Relaxed structures from a DFT study of Pt on Ru's site at the prismatic ⟨a⟩ edge dislocation in Ru (P63/mmc)

They can include metastable forms and reference structures, such as a clean host or a free molecule. Learned potentials proposed many of the starting structures, and made any amorphous part.

The defect in the dipole's cell (PtRu647), relaxed in PBEsol with the first 422 atoms held:
648
Lattice="36.5623 0 0 1.2785 27.9945 0 0 0 8.4954" pbc="T T T"
Ru 19.19 1.385 0.001
Ru 16.396 1.511 0.001
Ru 13.59 1.647 0.001
Ru 35.95 1.571 0.001
Ru 2.203 1.706 0.001
Ru 5.069 1.844 0.001
Ru 10.767 1.772 0.001
Ru 7.897 1.909 0.001
Ru 20.654 3.629 0.001
Ru 23.401 3.554 0.001
Ru 17.89 3.741 0.001
Ru 31.65 3.666 0.001
Ru 34.426 3.784 0.001
Ru 0.657 3.914 0.001
Ru 15.121 3.865 0.001
Ru 12.313 3.998 0.001
Ru 3.474 4.056 0.001
Ru 9.509 4.143 0.001
Ru 6.395 4.243 0.001
Ru 22.066 5.915 0.001
Ru 24.777 5.869 0.001
Ru 27.488 5.876 0.001
Ru 30.207 5.932 0.001
Ru 19.352 6 0.001
Ru 32.933 6.026 0.001
Ru 16.627 6.112 0.001
Ru 35.669 6.143 0.001
Ru 13.882 6.231 0.001
Ru 1.887 6.271 0.001
Ru 4.671 6.44 0
Ru 8.126 6.424 0.002
Ru 11.076 6.373 0.001
Ru 23.445 8.224 0.001
Ru 26.122 8.202 0.002
Ru 28.802 8.229 0.001
Ru 20.774 8.295 0.001
Ru 31.477 8.304 0.001
Ru 18.115 8.397 0.001
Ru 34.137 8.417 0.001
Ru 15.479 8.521 0.001
Ru 36.764 8.554 0.001
Ru 2.775 8.739 0.001
Ru 12.884 8.674 0.001
Ru 5.314 8.927 0
Ru 10.343 8.872 0.001
Ru 7.816 8.973 0
Ru 24.787 10.545 0.002
Ru 27.44 10.544 0.001
Ru 22.142 10.601 0.001
Ru 30.089 10.6 0.002
Ru 19.509 10.702 0.001
Ru 32.725 10.705 0.001
Ru 16.89 10.828 0.001
Ru 35.343 10.842 0.001
Ru 1.378 11.002 0.001
Ru 14.286 10.968 0.001
Ru 11.699 11.111 0
Ru 3.963 11.15 0
Ru 9.12 11.232 0
Ru 6.54 11.268 0
Ru 20.863 13.015 0.002
Ru 18.256 13.143 0.001
Ru 15.657 13.281 0.001
Ru 36.562 13.297 0.001
Ru 2.6 13.446 0.001
Ru 13.059 13.422 0.001
Ru 10.453 13.534 0
Ru 5.211 13.555 0
Ru 7.834 13.588 0
Ru 19.609 15.453 0.001
Ru 17.01 15.596 0.001
Ru 14.404 15.726 0.001
Ru 3.868 15.844 0.001
Ru 11.784 15.834 0.001
Ru 6.508 15.903 0
Ru 9.151 15.898 0
Ru 18.384 17.911 0.001
Ru 15.769 18.034 0.001
Ru 13.133 18.141 0.001
Ru 5.159 18.216 0.001
Ru 7.822 18.243 0
Ru 10.483 18.217 0.001
Ru 17.189 20.329 0.001
Ru 14.523 20.439 0.001
Ru 3.776 20.514 0.001
Ru 11.845 20.524 0.001
Ru 6.469 20.566 0.001
Ru 9.158 20.57 0.001
Ru 15.982 22.708 0.001
Ru 13.249 22.813 0.001
Ru 5.077 22.868 0.001
Ru 7.804 22.904 0.001
Ru 10.526 22.884 0.001
Ru 17.467 24.945 0.001
Ru 3.651 25.136 0.001
Ru 14.694 25.067 0.001
Ru 6.417 25.216 0.001
Ru 9.171 25.229 0.001
Ru 11.925 25.176 0.001
Ru 18.981 27.157 0.001
Ru 16.175 27.292 0.001
Ru 2.173 27.36 0.001
Ru 13.38 27.418 0.001
Ru 4.981 27.483 0.001
Ru 10.567 27.534 0.001
Ru 7.786 27.562 0.001
Ru 17.763 0.703 2.125
Ru 14.957 0.839 2.125
Ru 0.827 0.902 2.125
Ru 3.659 1.037 2.125
Ru 12.157 0.965 2.125
Ru 6.496 1.134 2.125
Ru 9.307 1.102 2.125
Ru 22.014 2.82 2.125
Ru 19.245 2.928 2.125
Ru 16.472 3.05 2.125
Ru 33.07 2.978 2.125
Ru 35.86 3.106 2.125
Ru 2.108 3.243 2.125
Ru 13.678 3.187 2.125
Ru 10.872 3.315 2.124
Ru 4.968 3.399 2.125
Ru 7.934 3.515 2.124
Ru 23.413 5.112 2.125
Ru 26.134 5.093 2.125
Ru 28.861 5.13 2.125
Ru 20.689 5.183 2.125
Ru 31.595 5.213 2.125
Ru 17.957 5.288 2.125
Ru 34.339 5.323 2.125
Ru 0.541 5.446 2.125
Ru 15.217 5.404 2.125
Ru 12.43 5.527 2.125
Ru 3.346 5.568 2.125
Ru 6.318 5.638 2.125
Ru 9.603 5.611 2.124
Ru 24.779 7.427 2.125
Ru 27.469 7.432 2.125
Ru 22.092 7.472 2.125
Ru 30.161 7.484 2.125
Ru 19.414 7.556 2.125
Ru 32.845 7.577 2.125
Ru 16.748 7.666 2.125
Ru 35.508 7.695 2.125
Ru 1.57 7.84 2.125
Ru 14.112 7.795 2.125
Ru 4.108 8.04 2.125
Ru 6.596 8.019 2.122
Ru 11.534 7.96 2.124
Ru 9.025 8.075 2.125
Ru 23.453 9.779 2.125
Ru 26.115 9.755 2.125
Ru 28.778 9.782 2.125
Ru 20.803 9.855 2.125
Ru 31.433 9.858 2.125
Ru 18.169 9.961 2.125
Ru 34.069 9.974 2.125
Ru 15.552 10.085 2.125
Ru 36.681 10.11 2.125
Ru 12.957 10.219 2.124
Ru 2.706 10.267 2.124
Ru 5.28 10.43 2.124
Ru 10.38 10.374 2.124
Ru 7.823 10.495 2.124
Ru 22.152 12.162 2.125
Ru 19.533 12.269 2.125
Ru 16.926 12.399 2.125
Ru 35.298 12.409 2.125
Ru 14.328 12.541 2.125
Ru 1.331 12.571 2.125
Ru 3.927 12.704 2.124
Ru 11.735 12.678 2.124
Ru 6.529 12.803 2.124
Ru 9.135 12.777 2.124
Ru 20.877 14.573 2.125
Ru 18.28 14.714 2.125
Ru 15.679 14.852 2.125
Ru 2.579 14.997 2.124
Ru 13.073 14.981 2.124
Ru 5.198 15.096 2.124
Ru 7.83 15.126 2.124
Ru 10.457 15.081 2.124
Ru 17.046 17.167 2.125
Ru 14.427 17.294 2.125
Ru 3.847 17.399 2.124
Ru 11.796 17.395 2.124
Ru 6.497 17.454 2.124
Ru 9.149 17.451 2.124
Ru 18.457 19.474 2.125
Ru 15.822 19.598 2.125
Ru 13.163 19.7 2.124
Ru 5.136 19.769 2.124
Ru 7.815 19.795 2.124
Ru 10.493 19.772 2.124
Ru 17.312 21.883 2.125
Ru 14.585 21.995 2.125
Ru 3.73 22.066 2.125
Ru 6.45 22.121 2.124
Ru 9.16 22.127 2.124
Ru 11.872 22.081 2.124
Ru 16.049 24.255 2.125
Ru 5.052 24.422 2.124
Ru 10.537 24.442 2.125
Ru 13.284 24.367 2.125
Ru 7.796 24.463 2.124
Ru 17.544 26.485 2.125
Ru 14.748 26.611 2.125
Ru 3.606 26.682 2.125
Ru 11.949 26.733 2.125
Ru 6.4 26.777 2.125
Ru 9.174 26.795 2.124
Ru 19.19 1.385 4.249
Ru 16.396 1.511 4.249
Ru 13.59 1.647 4.249
Ru 35.95 1.571 4.249
Ru 2.203 1.706 4.249
Ru 5.069 1.844 4.248
Ru 10.767 1.772 4.249
Ru 7.897 1.909 4.248
Ru 20.654 3.629 4.249
Ru 23.401 3.554 4.249
Ru 17.89 3.741 4.249
Ru 31.65 3.666 4.249
Ru 34.426 3.784 4.249
Ru 0.657 3.914 4.249
Ru 15.121 3.864 4.249
Ru 12.313 3.998 4.249
Ru 3.474 4.056 4.248
Ru 9.509 4.143 4.249
Ru 6.395 4.243 4.249
Ru 22.066 5.915 4.249
Ru 24.777 5.869 4.249
Ru 27.488 5.876 4.249
Ru 30.207 5.932 4.249
Ru 19.352 6 4.249
Ru 32.933 6.026 4.249
Ru 16.627 6.112 4.249
Ru 35.669 6.143 4.249
Ru 13.882 6.231 4.248
Ru 1.887 6.271 4.248
Ru 4.671 6.439 4.248
Ru 8.126 6.424 4.25
Ru 11.076 6.373 4.249
Ru 23.445 8.224 4.249
Ru 26.122 8.202 4.249
Ru 28.802 8.229 4.249
Ru 20.774 8.295 4.249
Ru 31.477 8.304 4.249
Ru 18.115 8.397 4.249
Ru 34.137 8.417 4.249
Ru 15.479 8.521 4.249
Ru 36.764 8.554 4.249
Ru 2.775 8.739 4.248
Ru 12.884 8.674 4.248
Ru 5.314 8.927 4.248
Ru 10.343 8.872 4.249
Ru 7.816 8.973 4.247
Ru 24.787 10.545 4.249
Ru 27.44 10.544 4.249
Ru 22.142 10.601 4.249
Ru 30.089 10.6 4.249
Ru 19.509 10.702 4.249
Ru 32.725 10.705 4.249
Ru 16.89 10.828 4.249
Ru 35.343 10.842 4.249
Ru 1.378 11.002 4.248
Ru 14.286 10.968 4.249
Ru 11.699 11.111 4.248
Ru 3.963 11.15 4.248
Ru 9.12 11.232 4.248
Ru 6.54 11.268 4.248
Ru 20.863 13.015 4.249
Ru 18.256 13.143 4.249
Ru 15.657 13.281 4.249
Ru 36.562 13.297 4.249
Ru 2.6 13.446 4.248
Ru 13.059 13.422 4.248
Ru 10.453 13.534 4.248
Ru 5.211 13.555 4.248
Ru 7.834 13.588 4.248
Ru 19.609 15.453 4.249
Ru 17.01 15.596 4.249
Ru 14.404 15.726 4.248
Ru 3.868 15.844 4.248
Ru 11.784 15.834 4.248
Ru 6.508 15.903 4.248
Ru 9.151 15.898 4.248
Ru 18.384 17.911 4.249
Ru 15.769 18.034 4.249
Ru 13.133 18.141 4.248
Ru 5.159 18.216 4.248
Ru 7.822 18.243 4.248
Ru 10.483 18.217 4.248
Ru 17.189 20.329 4.249
Ru 14.523 20.439 4.248
Ru 3.776 20.514 4.248
Ru 11.845 20.524 4.248
Ru 6.469 20.566 4.248
Ru 9.158 20.57 4.248
Ru 15.982 22.708 4.249
Ru 13.249 22.813 4.248
Ru 5.077 22.868 4.248
Ru 7.804 22.904 4.248
Ru 10.526 22.884 4.248
Ru 17.467 24.945 4.249
Ru 3.651 25.136 4.249
Ru 14.694 25.067 4.249
Ru 6.417 25.216 4.248
Ru 9.171 25.229 4.248
Ru 11.925 25.176 4.248
Ru 18.981 27.157 4.249
Ru 16.175 27.292 4.249
Ru 2.173 27.36 4.249
Ru 13.38 27.418 4.249
Ru 4.981 27.483 4.249
Ru 10.567 27.534 4.248
Ru 7.786 27.562 4.248
Ru 17.763 0.703 6.373
Ru 14.957 0.839 6.372
Ru 0.827 0.902 6.372
Ru 3.659 1.037 6.372
Ru 12.157 0.965 6.373
Ru 6.496 1.134 6.372
Ru 9.307 1.102 6.372
Ru 22.014 2.82 6.373
Ru 19.245 2.928 6.373
Ru 16.472 3.05 6.373
Ru 33.07 2.978 6.373
Ru 35.86 3.106 6.372
Ru 2.108 3.243 6.372
Ru 13.678 3.187 6.373
Ru 10.872 3.315 6.372
Ru 4.968 3.399 6.372
Ru 7.934 3.515 6.372
Ru 23.413 5.112 6.373
Ru 26.134 5.093 6.373
Ru 28.861 5.13 6.373
Ru 20.689 5.183 6.373
Ru 31.595 5.213 6.373
Ru 17.957 5.288 6.373
Ru 34.339 5.323 6.372
Ru 0.541 5.446 6.372
Ru 15.217 5.404 6.373
Ru 12.43 5.527 6.373
Ru 3.346 5.568 6.373
Ru 6.318 5.638 6.373
Ru 9.602 5.611 6.372
Ru 24.779 7.427 6.373
Ru 27.469 7.432 6.373
Ru 22.092 7.472 6.373
Ru 30.161 7.484 6.373
Ru 19.414 7.556 6.373
Ru 32.845 7.577 6.372
Ru 16.748 7.666 6.373
Ru 35.508 7.695 6.373
Ru 1.57 7.84 6.373
Ru 14.112 7.795 6.372
Ru 4.108 8.04 6.372
Ru 6.596 8.019 6.37
Ru 11.534 7.96 6.372
Ru 9.025 8.075 6.372
Ru 23.453 9.779 6.373
Ru 26.115 9.755 6.373
Ru 28.778 9.782 6.373
Ru 20.803 9.855 6.373
Ru 31.433 9.858 6.373
Ru 18.169 9.961 6.373
Ru 34.069 9.974 6.373
Ru 15.552 10.085 6.372
Ru 36.681 10.11 6.372
Ru 12.957 10.219 6.372
Ru 2.706 10.267 6.372
Ru 5.28 10.43 6.371
Ru 10.38 10.374 6.372
Ru 7.823 10.495 6.371
Ru 22.152 12.162 6.373
Ru 19.533 12.269 6.373
Ru 16.926 12.399 6.372
Ru 35.298 12.409 6.372
Ru 14.328 12.541 6.372
Ru 1.331 12.571 6.372
Ru 3.927 12.704 6.372
Ru 11.735 12.678 6.372
Ru 6.529 12.803 6.371
Ru 9.135 12.777 6.371
Ru 20.877 14.573 6.373
Ru 18.28 14.714 6.372
Ru 15.679 14.852 6.372
Ru 2.579 14.997 6.372
Ru 13.073 14.981 6.372
Ru 5.198 15.096 6.371
Ru 7.83 15.126 6.372
Ru 10.457 15.081 6.371
Ru 17.046 17.167 6.372
Ru 14.427 17.294 6.372
Ru 3.847 17.399 6.372
Ru 11.796 17.395 6.372
Ru 6.497 17.454 6.372
Ru 9.149 17.451 6.372
Ru 18.457 19.474 6.373
Ru 15.822 19.598 6.372
Ru 13.163 19.7 6.372
Ru 5.136 19.769 6.372
Ru 7.815 19.795 6.372
Ru 10.493 19.772 6.372
Ru 17.312 21.883 6.372
Ru 14.585 21.995 6.372
Ru 3.73 22.066 6.372
Ru 6.45 22.121 6.372
Ru 9.16 22.127 6.372
Ru 11.872 22.081 6.372
Ru 16.049 24.255 6.372
Ru 5.052 24.422 6.372
Ru 10.537 24.442 6.372
Ru 13.284 24.367 6.372
Ru 7.796 24.463 6.372
Ru 17.544 26.485 6.372
Ru 14.748 26.611 6.372
Ru 3.606 26.682 6.372
Ru 11.949 26.733 6.372
Ru 6.4 26.777 6.372
Ru 9.174 26.795 6.372
Ru 24.765 1.203 0.002
Ru 27.536 1.218 0.001
Ru 21.98 1.271 0.001
Ru 30.33 1.31 0.002
Ru 33.137 1.439 0.001
Ru 26.143 3.535 0.001
Ru 28.888 3.574 0.002
Ru 23.479 12.917 0.002
Ru 26.106 12.87 0.001
Ru 28.739 12.9 0.002
Ru 31.358 12.999 0.001
Ru 33.965 13.137 0.001
Ru 24.803 15.222 0.002
Ru 27.41 15.193 0.003
Ru 22.202 15.318 0.002
Ru 30.013 15.287 0.002
Ru 32.608 15.426 0.002
Ru 35.202 15.587 0.001
Ru 1.247 15.731 0.001
Ru 26.122 17.507 0.002
Ru 23.56 17.624 0.002
Ru 28.664 17.558 -0.001
Ru 31.235 17.724 0
Ru 20.982 17.777 0.002
Ru 33.823 17.883 0
Ru 36.432 18.024 0.001
Ru 2.505 18.14 0.001
Ru 24.92 19.906 0.008
Ru 22.411 20.042 0.001
Ru 19.827 20.2 0.002
Ru 1.094 20.422 0.002
Ru 24.332 22.384 0
Ru 27.47 22.393 -0.001
Ru 21.5 22.471 0.001
Ru 18.721 22.591 0.001
Ru 36.162 22.674 0.002
Ru 2.343 22.786 0.001
Ru 28.957 24.559 0.001
Ru 23.067 24.683 0.002
Ru 20.252 24.811 0.001
Ru 34.643 24.89 0.002
Ru 37.429 25.021 0.001
Ru 24.616 26.915 0.002
Ru 27.442 26.86 0
Ru 21.777 27.032 0.001
Ru 30.264 26.951 0.001
Ru 33.108 27.091 0.002
Ru 35.92 27.228 0.001
Ru 26.153 0.434 2.125
Ru 23.358 0.478 2.125
Ru 28.949 0.508 2.125
Ru 20.557 0.58 2.125
Ru 31.767 0.637 2.125
Ru 34.576 0.77 2.125
Ru 24.77 2.768 2.125
Ru 27.522 2.781 2.125
Ru 30.287 2.859 2.125
Ru 24.786 12.1 2.125
Ru 27.429 12.095 2.125
Ru 30.069 12.154 2.125
Ru 32.692 12.264 2.125
Ru 26.104 14.407 2.126
Ru 28.728 14.44 2.126
Ru 23.485 14.463 2.125
Ru 31.339 14.548 2.125
Ru 33.939 14.698 2.125
Ru 36.536 14.858 2.125
Ru 27.406 16.73 2.126
Ru 24.824 16.769 2.126
Ru 29.979 16.839 2.126
Ru 22.242 16.886 2.125
Ru 19.652 17.029 2.125
Ru 32.56 16.999 2.125
Ru 35.16 17.15 2.125
Ru 1.213 17.294 2.125
Ru 26.142 19.02 2.126
Ru 23.603 19.131 2.125
Ru 28.638 19.055 2.126
Ru 31.179 19.24 2.125
Ru 21.058 19.324 2.125
Ru 33.746 19.437 2.125
Ru 36.366 19.583 2.125
Ru 2.461 19.694 2.125
Ru 25.721 21.541 2.124
Ru 22.861 21.636 2.125
Pt 29.139 21.617 2.125
Ru 32.092 21.701 2.125
Ru 20.051 21.763 2.125
Ru 34.814 21.859 2.125
Ru 1.008 21.971 2.125
Ru 27.412 23.796 2.124
Ru 24.428 23.866 2.124
Ru 30.502 23.93 2.125
Ru 21.615 24.001 2.125
Ru 18.816 24.13 2.125
Ru 33.268 24.087 2.125
Ru 36.078 24.213 2.125
Ru 2.287 24.333 2.125
Ru 26.023 26.106 2.125
Ru 28.867 26.132 2.125
Ru 23.163 26.231 2.125
Ru 20.345 26.349 2.125
Ru 31.718 26.285 2.125
Ru 34.553 26.424 2.125
Ru 37.36 26.558 2.125
Ru 24.765 1.203 4.248
Ru 27.536 1.218 4.249
Ru 21.98 1.271 4.249
Ru 30.33 1.31 4.248
Ru 33.137 1.439 4.249
Ru 26.143 3.535 4.249
Ru 28.888 3.574 4.249
Ru 23.479 12.917 4.249
Ru 26.106 12.87 4.25
Ru 28.739 12.9 4.25
Ru 31.358 12.999 4.25
Ru 33.965 13.137 4.249
Ru 24.803 15.222 4.249
Ru 27.41 15.193 4.249
Ru 22.202 15.318 4.249
Ru 30.013 15.287 4.249
Ru 32.608 15.426 4.249
Ru 35.202 15.587 4.249
Ru 1.247 15.731 4.248
Ru 23.56 17.624 4.249
Ru 20.982 17.777 4.249
Ru 33.823 17.884 4.25
Ru 36.432 18.024 4.248
Ru 2.505 18.14 4.248
Ru 24.92 19.906 4.243
Ru 22.411 20.042 4.249
Ru 19.827 20.2 4.248
Ru 1.094 20.422 4.248
Ru 27.471 22.393 4.248
Ru 21.5 22.471 4.248
Ru 18.721 22.591 4.249
Ru 36.162 22.674 4.248
Ru 2.343 22.786 4.249
Ru 28.957 24.559 4.249
Ru 23.067 24.684 4.249
Ru 20.252 24.811 4.249
Ru 34.642 24.89 4.248
Ru 37.429 25.021 4.249
Ru 24.616 26.915 4.248
Ru 27.442 26.86 4.25
Ru 21.777 27.032 4.249
Ru 30.264 26.951 4.249
Ru 33.109 27.091 4.248
Ru 35.92 27.228 4.249
Ru 26.122 17.507 4.25
Ru 28.664 17.558 4.253
Ru 31.235 17.725 4.251
Ru 27.359 19.985 4.273
Ru 29.841 19.964 4.263
Ru 32.38 20.147 4.252
Ru 34.995 20.302 4.251
Ru 24.332 22.384 4.25
Ru 30.614 22.414 4.269
Ru 33.392 22.551 4.253
Ru 25.931 24.531 4.257
Ru 31.821 24.756 4.252
Ru 26.154 0.434 6.373
Ru 23.36 0.475 6.373
Ru 28.948 0.508 6.373
Ru 20.556 0.58 6.373
Ru 31.765 0.635 6.373
Ru 34.576 0.77 6.373
Ru 24.77 2.768 6.373
Ru 27.523 2.782 6.373
Ru 30.287 2.859 6.373
Ru 24.785 12.099 6.373
Ru 27.429 12.094 6.373
Ru 30.069 12.153 6.373
Ru 32.692 12.265 6.373
Ru 26.103 14.409 6.373
Ru 28.728 14.44 6.373
Ru 23.484 14.463 6.373
Ru 31.339 14.548 6.373
Ru 33.939 14.698 6.373
Ru 36.536 14.858 6.373
Ru 27.402 16.726 6.374
Ru 24.82 16.767 6.373
Ru 29.979 16.838 6.373
Ru 22.241 16.886 6.373
Ru 19.652 17.028 6.373
Ru 32.563 16.993 6.373
Ru 35.161 17.152 6.373
Ru 1.213 17.294 6.372
Ru 26.126 19.018 6.374
Ru 23.599 19.128 6.373
Ru 28.634 19.062 6.374
Ru 31.172 19.247 6.373
Ru 21.056 19.323 6.373
Ru 33.743 19.438 6.373
Ru 36.367 19.582 6.373
Ru 2.462 19.694 6.372
Ru 22.858 21.628 6.372
Ru 25.776 21.551 6.371
Ru 29.182 21.579 6.373
Ru 32.061 21.709 6.373
Ru 20.053 21.764 6.373
Ru 34.828 21.857 6.373
Ru 1.007 21.971 6.373
Ru 27.448 23.772 6.371
Ru 24.423 23.86 6.372
Ru 30.478 23.924 6.373
Ru 21.617 24 6.372
Ru 18.816 24.13 6.372
Ru 33.273 24.087 6.373
Ru 36.077 24.213 6.373
Ru 2.288 24.333 6.372
Ru 26.019 26.112 6.373
Ru 28.867 26.131 6.373
Ru 23.165 26.229 6.373
Ru 20.345 26.349 6.372
Ru 31.723 26.29 6.373
Ru 34.551 26.424 6.373
Ru 37.36 26.558 6.373
Ru 27.36 19.985 8.478
Ru 29.841 19.964 8.483
Ru 32.38 20.147 8.494
Ru 34.995 20.302 8.495
Ru 30.615 22.414 8.476
Ru 33.392 22.551 8.493
Ru 25.93 24.531 8.489
Ru 31.821 24.756 8.493
